Relaxed structures from a DFT study of hexafluorobutadiene adsorbed on hydroxylated monoclinic ZrO2(-111), with 4.5 bridging OH per nm²

They can include metastable forms and reference structures, such as a clean host or a free molecule. Learned potentials proposed many of the starting structures, and made any amorphous part.

A slab (C4F6H12O78Zr36), relaxed in r2SCAN+rVV10 with the first 45 atoms held:
136
Lattice="11.9703 0 0 -4.9808 11.1149 0 0 0 31" pbc="T T F"
H 0.136 2.003 5.001
H 6.455 5.707 5.001
H 0.808 9.414 5
H 7.439 2.711 5.131
H 1.79 6.416 5.131
H -3.862 10.115 5.135
O -0.314 2.757 5.399
O 6.005 6.461 5.4
O 0.357 10.167 5.4
O 7.946 3.331 5.665
O 2.297 7.037 5.664
O -3.355 10.739 5.665
O 10.665 0.424 6.316
O 5.014 4.129 6.315
O -0.636 7.834 6.316
O 4.149 0.677 6.63
O 8.146 0.699 6.563
Zr 9.684 2.355 6.648
O -1.501 4.382 6.631
O 2.496 4.404 6.561
Zr 4.033 6.059 6.648
O -3.155 8.109 6.562
O 4.819 8.087 6.63
Zr -1.617 9.764 6.647
Zr 3.741 2.632 7.046
Zr -1.91 6.337 7.046
Zr 4.411 10.042 7.046
Zr 6.226 0.108 7.101
Zr 0.575 3.813 7.1
Zr 6.894 7.518 7.101
O 1.75 2.014 7.175
O 8.07 5.719 7.178
O 2.42 9.424 7.178
Zr 0.501 0.4 7.405
Zr 6.821 4.106 7.405
Zr 1.17 7.811 7.405
O 5.89 2.14 7.743
O 0.24 5.845 7.743
O 6.559 9.55 7.743
O -0.659 2.231 8.026
O 5.661 5.936 8.027
O 0.011 9.641 8.027
O 8.57 3.07 8.241
O 2.919 6.775 8.241
O -2.731 10.48 8.24
O 3.8 3.013 8.984
O -1.852 6.739 8.979
O 4.468 10.43 8.991
O 6.699 0.192 9.327
O 1.032 3.89 9.303
O 7.348 7.617 9.323
O 0.247 0.321 9.541
O 6.56 4.025 9.548
O 0.915 7.729 9.552
Zr 5.573 2.027 9.843
Zr -0.091 5.732 9.835
Zr 6.221 9.461 9.868
O 4.252 0.463 9.989
O -1.411 4.177 9.987
O 4.911 7.868 10.017
Zr -0.285 2.342 10.165
Zr 6.029 6.059 10.181
Zr 0.399 9.755 10.175
Zr -2.673 10.978 10.25
Zr 8.614 3.573 10.257
Zr 2.969 7.248 10.27
O 9.742 1.742 10.428
O 4.099 5.415 10.437
O -1.549 9.145 10.436
Zr 8.454 0.155 10.605
Zr 2.766 3.849 10.572
Zr -2.883 7.581 10.563
O 1.768 1.871 10.891
O 8.072 5.613 10.879
O 2.477 9.273 10.897
O 7.312 1.998 11.111
O 1.634 5.675 11.091
O -3.981 9.42 11.124
O 4.519 2.849 11.432
O -1.142 6.571 11.421
O 5.245 10.307 11.454
O -0.207 2.876 12.178
O 0.49 10.29 12.183
O 6.088 6.608 12.255
O 9 3.721 12.375
O 3.321 7.273 12.395
O -2.267 11.099 12.394
O 8.104 0.072 12.724
O 2.447 3.753 12.677
O -3.202 7.497 12.693
Zr 1.507 1.796 13.043
Zr 7.855 5.5 13.029
Zr 2.241 9.164 13.013
O 6.557 3.895 13.136
O 0.927 7.594 13.19
O 0.29 0.119 13.268
Zr 7.743 2.133 13.31
Zr 2.062 5.772 13.312
Zr -1.052 6.982 13.344
Zr -3.36 9.531 13.297
Zr 4.583 3.256 13.363
Zr 5.228 10.83 13.457
O 9.812 1.631 13.728
O -1.389 8.964 13.717
Zr -1.351 3.614 13.762
O 0.148 5.21 13.789
Zr -0.597 11.004 13.791
O 5.841 1.528 13.88
O 4.131 5.19 13.88
Zr 4.904 7.092 13.87
O 4.126 9.1 13.917
O 3.332 1.772 14.097
O -2.334 5.522 14.125
O 6.806 8.833 14.386
O 0.332 2.577 14.725
O 1.131 9.971 14.739
O 6.705 6.089 14.755
O 8.602 3.215 14.988
O 2.884 6.865 15.012
O -2.5 10.548 15.021
H 0.093 1.864 15.339
H 1.674 10.513 15.326
H 8.145 3.936 15.435
H 2.424 7.596 15.439
H 2.004 0.108 15.517
H 7.146 6.554 15.472
C 6.419 9.125 15.635
C 5.76 10.477 15.791
F 5.438 8.095 15.979
F 8.484 0.138 16.076
F 11.795 0.26 16.246
F 7.426 8.874 16.513
C 4.595 10.593 16.632
C 4.398 10.157 17.871
F 5.309 9.51 18.556
F 3.289 10.301 18.558

A slab (C4F6H12O78Zr36), relaxed in r2SCAN+rVV10 with the first 45 atoms held:
136
Lattice="11.9703 0 0 -4.9808 11.1149 0 0 0 31" pbc="T T F"
H 0.136 2.003 5.001
H 6.455 5.707 5.001
H 0.808 9.414 5
H 7.439 2.711 5.131
H 1.79 6.416 5.131
H -3.862 10.115 5.135
O -0.314 2.757 5.399
O 6.005 6.461 5.4
O 0.357 10.167 5.4
O 7.946 3.331 5.665
O 2.297 7.037 5.664
O -3.355 10.739 5.665
O 10.665 0.424 6.316
O 5.014 4.129 6.315
O -0.636 7.834 6.316
O 4.149 0.677 6.63
O 8.146 0.699 6.563
Zr 9.684 2.355 6.648
O -1.501 4.382 6.631
O 2.496 4.404 6.561
Zr 4.033 6.059 6.648
O -3.155 8.109 6.562
O 4.819 8.087 6.63
Zr -1.617 9.764 6.647
Zr 3.741 2.632 7.046
Zr -1.91 6.337 7.046
Zr 4.411 10.042 7.046
Zr 6.226 0.108 7.101
Zr 0.575 3.813 7.1
Zr 6.894 7.518 7.101
O 1.75 2.014 7.175
O 8.07 5.719 7.178
O 2.42 9.424 7.178
Zr 0.501 0.4 7.405
Zr 6.821 4.106 7.405
Zr 1.17 7.811 7.405
O 5.89 2.14 7.743
O 0.24 5.845 7.743
O 6.559 9.55 7.743
O -0.659 2.231 8.026
O 5.661 5.936 8.027
O 0.011 9.641 8.027
O 8.57 3.07 8.241
O 2.919 6.775 8.241
O -2.731 10.48 8.24
O 3.803 3.011 8.994
O -1.839 6.763 8.959
O 4.466 10.429 8.992
O 6.688 0.184 9.329
O 1.037 3.894 9.307
O 7.338 7.618 9.306
O 0.254 0.337 9.543
O 6.55 4.008 9.545
O 0.919 7.729 9.545
Zr 5.567 2.017 9.848
Zr -0.098 5.736 9.825
Zr 6.226 9.459 9.841
O 4.252 0.457 10.006
O -1.413 4.159 9.957
O 4.918 7.883 10.031
Zr -0.29 2.35 10.163
Zr 8.618 3.549 10.243
Zr 6.033 6.046 10.165
Zr 0.405 9.729 10.218
Zr 2.971 7.286 10.292
Zr -2.67 10.986 10.255
O 9.743 1.726 10.434
O 4.1 5.435 10.438
Zr -2.891 7.583 10.536
O -1.547 9.14 10.462
Zr 8.41 0.14 10.61
Zr 2.787 3.869 10.578
O 8.09 5.586 10.828
O 1.781 1.908 10.911
O 2.479 9.285 10.925
O 7.302 1.986 11.119
O 1.652 5.678 11.06
O -3.996 9.438 11.089
O -1.243 6.473 11.375
O 5.224 10.323 11.444
O 4.54 2.862 11.464
O -0.203 2.911 12.192
O 6.105 6.503 12.208
O 0.481 10.341 12.211
O 8.981 3.664 12.373
O -2.3 11.104 12.389
O 3.415 7.323 12.465
O -3.192 7.501 12.643
O 0.801 7.635 12.628
O 8.098 0.048 12.728
O 2.557 3.889 12.723
Zr 1.511 1.839 13.034
Zr 7.882 5.483 12.964
Zr 2.158 9.133 13.148
O 6.564 3.899 13.244
Zr 1.949 5.905 13.217
O 0.288 0.248 13.277
Zr 7.763 2.092 13.318
Zr -1.093 7.024 13.272
Zr -3.481 9.547 13.293
Zr 4.626 3.233 13.398
Zr 5.259 10.74 13.371
O 5.801 1.531 13.809
O 9.845 1.578 13.767
Zr -1.37 3.592 13.774
O 0.132 5.297 13.785
Zr 5.17 7.461 13.813
O -1.447 8.956 13.779
O 6.545 8.988 13.765
Zr -0.668 10.997 13.773
O 3.309 1.805 14.114
O -2.327 5.488 14.076
O 4.052 9.213 14.132
O 4.037 5.348 14.275
O 6.887 6.337 14.612
O 0.395 2.679 14.75
O 1.978 7.441 14.717
O 0.998 10.025 14.771
O 8.63 3.167 15.007
O -2.628 10.568 15.02
H 0.908 3.242 15.339
H 1.895 0.19 15.439
H 8.152 3.887 15.431
H 0.873 9.335 15.431
H 7.142 6.33 15.538
H 2.492 7.476 15.539
C 4.197 5.34 15.623
F 5.089 4.287 15.88
F 3.019 4.93 16.198
C 4.685 6.696 16.15
F 6.82 8.605 16.701
F 3.531 7.31 16.791
C 5.682 6.62 17.214
C 6.6 7.558 17.465
F 5.589 5.637 18.151
F 7.395 7.548 18.506
